Relaxed structures: R-3m RbNdO2(0001) on Pnma SnSe(100)

10 cells of RbNdO2(0001) on 6 of SnSe(100), with [1-540] along [001]; the film is strained by +4.6% and −5.0% in the plane and +0.5% along its normal. The learned potential PET-MAD placed the film on the substrate, for up to three pairs of terminations. DFT then relaxed up to 6 Å on each side of the interface, with the rest of the substrate held and the rest of the film rigid, and the same atoms of each slab alone.

The interface (30 Nd, 60 O, 30 Rb, 48 Se and 48 Sn atoms), relaxed in r2SCAN+rVV10:
216
Lattice="0 9.2161 0 -12.3366 -4.6081 0 0 0 56" pbc="T T F"
Sn -9.268 -0.482 6.663
Sn -5.156 -0.482 6.663
Sn -9.268 4.126 6.663
Sn -5.156 4.126 6.663
Sn -1.044 4.126 6.663
Sn -1.044 8.734 6.663
Se -11.324 -2.338 6.968
Se -7.212 -2.338 6.968
Se -11.324 2.27 6.968
Se -7.212 2.27 6.968
Se -3.1 2.27 6.968
Se -3.1 6.878 6.968
Se -9.27 -0.033 9.365
Se -5.158 -0.032 9.365
Se -1.046 -0.032 9.365
Se -9.27 4.575 9.365
Se -5.158 4.575 9.365
Se -1.046 4.576 9.365
Sn -11.327 -2.798 9.667
Sn -11.327 1.81 9.667
Sn -7.215 1.81 9.667
Sn -3.103 1.81 9.667
Sn -7.215 6.418 9.667
Sn -3.103 6.418 9.667
Sn -9.252 -1.739 12.427
Sn -5.14 -1.739 12.427
Sn -9.252 2.869 12.427
Sn -5.14 2.869 12.427
Sn -1.028 2.869 12.427
Sn -1.028 7.477 12.427
Se -11.309 0.089 12.762
Se -7.196 0.089 12.762
Se -3.084 0.089 12.762
Se -11.309 4.697 12.762
Se -7.196 4.697 12.762
Se -3.084 4.697 12.762
Se -9.252 -2.216 15.152
Se -9.252 2.393 15.152
Se -5.14 2.393 15.152
Se -1.028 2.393 15.152
Se -5.14 7.001 15.152
Se -1.028 7.001 15.152
Sn -11.309 -4.043 15.487
Sn -11.309 0.565 15.487
Sn -7.196 0.565 15.487
Sn -3.084 0.565 15.487
Sn -7.196 5.173 15.487
Sn -3.084 5.173 15.487
Sn -9.252 -0.565 18.17
Sn -5.14 -0.565 18.17
Sn -9.252 4.043 18.17
Sn -5.14 4.043 18.17
Sn -1.028 4.043 18.17
Sn -1.028 8.651 18.17
Se -11.309 -2.393 18.505
Se -7.196 -2.393 18.505
Se -11.309 2.216 18.505
Se -7.196 2.216 18.505
Se -3.084 2.216 18.505
Se -3.084 6.824 18.505
Se -9.252 -0.089 20.895
Se -5.14 -0.089 20.895
Se -1.028 -0.089 20.895
Se -9.252 4.519 20.895
Se -5.14 4.519 20.895
Se -1.028 4.519 20.895
Sn -11.309 -2.869 21.23
Sn -11.309 1.739 21.23
Sn -7.196 1.739 21.23
Sn -3.084 1.739 21.23
Sn -7.196 6.347 21.23
Sn -3.084 6.347 21.23
Sn -5.16 -1.839 23.939
Sn -5.128 2.796 23.921
Sn -1.034 2.781 23.929
Sn -1.003 7.405 23.921
Sn -9.236 -1.829 23.968
Sn -9.266 2.761 23.976
Se -11.305 0.016 24.25
Se -3.092 0.014 24.195
Se -7.206 4.621 24.237
Se -3.076 4.648 24.25
Se -7.192 0.032 24.283
Se -11.292 4.644 24.283
Se -9.224 -2.296 26.706
Se -9.261 2.293 26.716
Se -5.121 2.314 26.658
Se -1.048 2.305 26.657
Se -5.143 6.902 26.671
Se -1.009 6.94 26.658
Sn -3.116 0.393 26.847
Sn -11.295 -4.101 26.947
Sn -11.346 0.415 26.905
Sn -7.158 0.478 26.947
Sn -7.202 4.988 26.895
Sn -3.042 5.101 26.914
Rb -6.762 -2.481 30.137
Rb -9.298 0.141 30.148
Rb -11.747 2.914 30.122
Rb -4.442 3.783 30.138
Rb -1.794 1.163 30.165
O -8.914 -1.872 31.928
O -11.38 0.878 31.914
O -3.976 1.804 31.924
O -6.454 4.579 31.909
O -1.507 8.266 31.916
O -5.383 -1.498 32.109
O -7.848 1.247 32.087
O -0.439 2.184 32.118
O -10.325 4.019 32.087
O -2.924 4.93 32.076
Nd -3.621 -0.273 33.043
Nd -8.56 5.255 33.026
Nd -1.167 6.173 33.034
Nd -11.029 -1.196 33.068
Nd -6.105 2.489 33.061
Nd -12.255 -4.412 33.276
Nd -7.328 -0.719 33.287
Nd -9.794 2.045 33.261
Nd -2.398 2.971 33.278
Nd -4.856 5.729 33.258
O -10.545 -3.16 34.339
O -5.618 0.537 34.342
O -8.078 3.291 34.324
O -0.684 4.223 34.338
O -3.14 6.973 34.323
O -9.416 0.01 34.434
O -2.018 0.924 34.429
O -11.883 2.759 34.419
O -4.484 3.691 34.425
O -6.95 6.447 34.422
Rb -8.94 -1.981 36.429
Rb -5.239 -1.52 36.429
Rb -11.407 0.784 36.429
Rb -7.706 1.245 36.429
Rb -4.005 1.706 36.429
Rb -0.304 2.167 36.429
Rb -10.174 4.01 36.429
Rb -6.473 4.471 36.429
Rb -2.772 4.932 36.429
Rb -1.538 8.157 36.429
O -12.264 -4.421 38.505
O -11.031 -1.195 38.505
O -7.33 -0.734 38.505
O -3.629 -0.274 38.505
O -9.797 2.03 38.505
O -6.096 2.491 38.505
O -2.395 2.952 38.505
O -8.563 5.256 38.505
O -4.862 5.717 38.505
O -1.161 6.178 38.505
Nd -10.585 -3.209 39.703
Nd -9.351 0.017 39.703
Nd -5.65 0.477 39.703
Nd -1.949 0.938 39.703
Nd -11.818 2.781 39.703
Nd -8.117 3.242 39.703
Nd -4.416 3.703 39.703
Nd -0.715 4.164 39.703
Nd -6.883 6.468 39.703
Nd -3.183 6.929 39.703
O -8.906 -1.996 40.903
O -5.205 -1.536 40.903
O -11.373 0.769 40.903
O -7.672 1.229 40.903
O -3.971 1.69 40.903
O -0.27 2.151 40.903
O -10.14 3.994 40.903
O -6.439 4.455 40.903
O -2.738 4.916 40.903
O -1.504 8.142 40.903
Rb -12.23 -4.438 42.978
Rb -10.996 -1.212 42.978
Rb -7.295 -0.752 42.978
Rb -3.594 -0.291 42.978
Rb -9.762 2.013 42.978
Rb -6.061 2.474 42.978
Rb -2.36 2.935 42.978
Rb -8.529 5.239 42.978
Rb -4.828 5.7 42.978
Rb -1.127 6.161 42.978
O -9.279 0.025 44.947
O -1.877 0.947 44.947
O -11.747 2.79 44.947
O -4.345 3.712 44.947
O -6.812 6.477 44.947
O -10.625 -3.267 45.048
O -5.69 0.419 45.048
O -8.157 3.184 45.048
O -0.755 4.106 45.048
O -3.223 6.871 45.048
Nd -8.901 -2.017 46.134
Nd -11.368 0.748 46.134
Nd -3.966 1.67 46.134
Nd -6.434 4.435 46.134
Nd -1.499 8.121 46.134
Nd -5.203 -1.544 46.397
Nd -7.67 1.221 46.397
Nd -0.268 2.142 46.397
Nd -10.137 3.985 46.397
Nd -2.735 4.907 46.397
O -10.846 -1.236 47.346
O -3.444 -0.314 47.346
O -5.912 2.45 47.346
O -8.379 5.215 47.346
O -0.977 6.137 47.346
O -12.258 -4.547 47.555
O -7.323 -0.861 47.555
O -9.79 1.904 47.555
O -2.388 2.826 47.555
O -4.856 5.591 47.555
Rb -9.441 -0.175 49.35
Rb -2.039 0.747 49.35
Rb -11.908 2.59 49.35
Rb -4.506 3.511 49.35
Rb -6.973 6.276 49.35

The strained slab of R-3m RbNdO2(0001) alone (30 Nd, 60 O and 30 Rb atoms), relaxed in r2SCAN+rVV10:
120
Lattice="0 9.2161 0 -12.3366 -4.6081 0 0 0 33.6" pbc="T T F"
Rb -9.271 0.167 7.284
Rb -1.87 1.088 7.283
Rb -11.738 2.931 7.283
Rb -4.336 3.854 7.283
Rb -6.804 6.618 7.283
O -8.89 -1.891 8.979
O -11.357 0.874 8.979
O -3.955 1.795 8.979
O -6.422 4.56 8.979
O -1.488 8.246 8.979
O -5.373 -1.521 9.166
O -7.84 1.244 9.166
O -0.439 2.166 9.166
O -10.308 4.009 9.166
O -2.906 4.931 9.166
Nd -11.037 -1.202 10.15
Nd -3.635 -0.281 10.15
Nd -6.102 2.484 10.149
Nd -8.57 5.249 10.15
Nd -1.168 6.171 10.15
Nd -12.255 -4.415 10.369
Nd -7.32 -0.728 10.369
Nd -9.788 2.037 10.369
Nd -2.386 2.958 10.369
Nd -4.853 5.723 10.37
O -10.529 -3.17 11.412
O -5.595 0.516 11.412
O -8.062 3.281 11.412
O -0.66 4.203 11.412
O -3.128 6.968 11.412
O -9.402 -0.011 11.508
O -2 0.911 11.507
O -11.869 2.754 11.508
O -4.467 3.676 11.508
O -6.934 6.441 11.508
Rb -8.93 -1.993 13.528
Rb -5.229 -1.532 13.528
Rb -11.397 0.772 13.528
Rb -7.696 1.233 13.528
Rb -3.995 1.693 13.528
Rb -0.294 2.154 13.528
Rb -10.164 3.997 13.528
Rb -6.463 4.458 13.528
Rb -2.762 4.919 13.528
Rb -1.528 8.145 13.528
O -12.255 -4.434 15.604
O -11.021 -1.208 15.604
O -7.32 -0.747 15.604
O -3.619 -0.286 15.604
O -9.787 2.018 15.604
O -6.086 2.479 15.604
O -2.385 2.94 15.604
O -8.553 5.244 15.604
O -4.853 5.704 15.604
O -1.152 6.165 15.604
Nd -10.575 -3.222 16.802
Nd -9.341 0.004 16.802
Nd -5.64 0.465 16.802
Nd -1.939 0.926 16.802
Nd -11.808 2.769 16.802
Nd -8.107 3.23 16.802
Nd -4.406 3.691 16.802
Nd -0.705 4.151 16.802
Nd -6.874 6.455 16.802
Nd -3.173 6.916 16.802
O -8.896 -2.009 18.002
O -5.195 -1.548 18.002
O -11.363 0.756 18.002
O -7.662 1.217 18.002
O -3.961 1.677 18.002
O -0.26 2.138 18.002
O -10.13 3.981 18.002
O -6.429 4.442 18.002
O -2.728 4.903 18.002
O -1.494 8.129 18.002
Rb -12.22 -4.451 20.078
Rb -10.986 -1.225 20.078
Rb -7.285 -0.764 20.078
Rb -3.584 -0.304 20.078
Rb -9.752 2.001 20.078
Rb -6.051 2.461 20.078
Rb -2.35 2.922 20.078
Rb -8.519 5.226 20.078
Rb -4.818 5.687 20.078
Rb -1.117 6.148 20.078
O -9.27 0.013 22.046
O -1.868 0.934 22.046
O -11.737 2.777 22.046
O -4.335 3.699 22.046
O -6.802 6.464 22.046
O -10.615 -3.28 22.148
O -5.68 0.407 22.148
O -8.147 3.171 22.148
O -0.745 4.093 22.148
O -3.213 6.858 22.148
Nd -8.891 -2.029 23.233
Nd -11.359 0.736 23.233
Nd -3.957 1.657 23.233
Nd -6.424 4.422 23.233
Nd -1.489 8.109 23.233
Nd -5.193 -1.557 23.496
Nd -7.66 1.208 23.496
Nd -0.258 2.13 23.496
Nd -10.127 3.973 23.496
Nd -2.725 4.894 23.496
O -10.836 -1.249 24.445
O -3.434 -0.327 24.445
O -5.902 2.438 24.445
O -8.369 5.203 24.445
O -0.967 6.124 24.445
O -12.248 -4.56 24.654
O -7.313 -0.874 24.654
O -9.78 1.891 24.654
O -2.378 2.813 24.654
O -4.846 5.578 24.654
Rb -9.431 -0.188 26.45
Rb -2.029 0.734 26.45
Rb -11.898 2.577 26.45
Rb -4.496 3.499 26.45
Rb -6.963 6.264 26.45
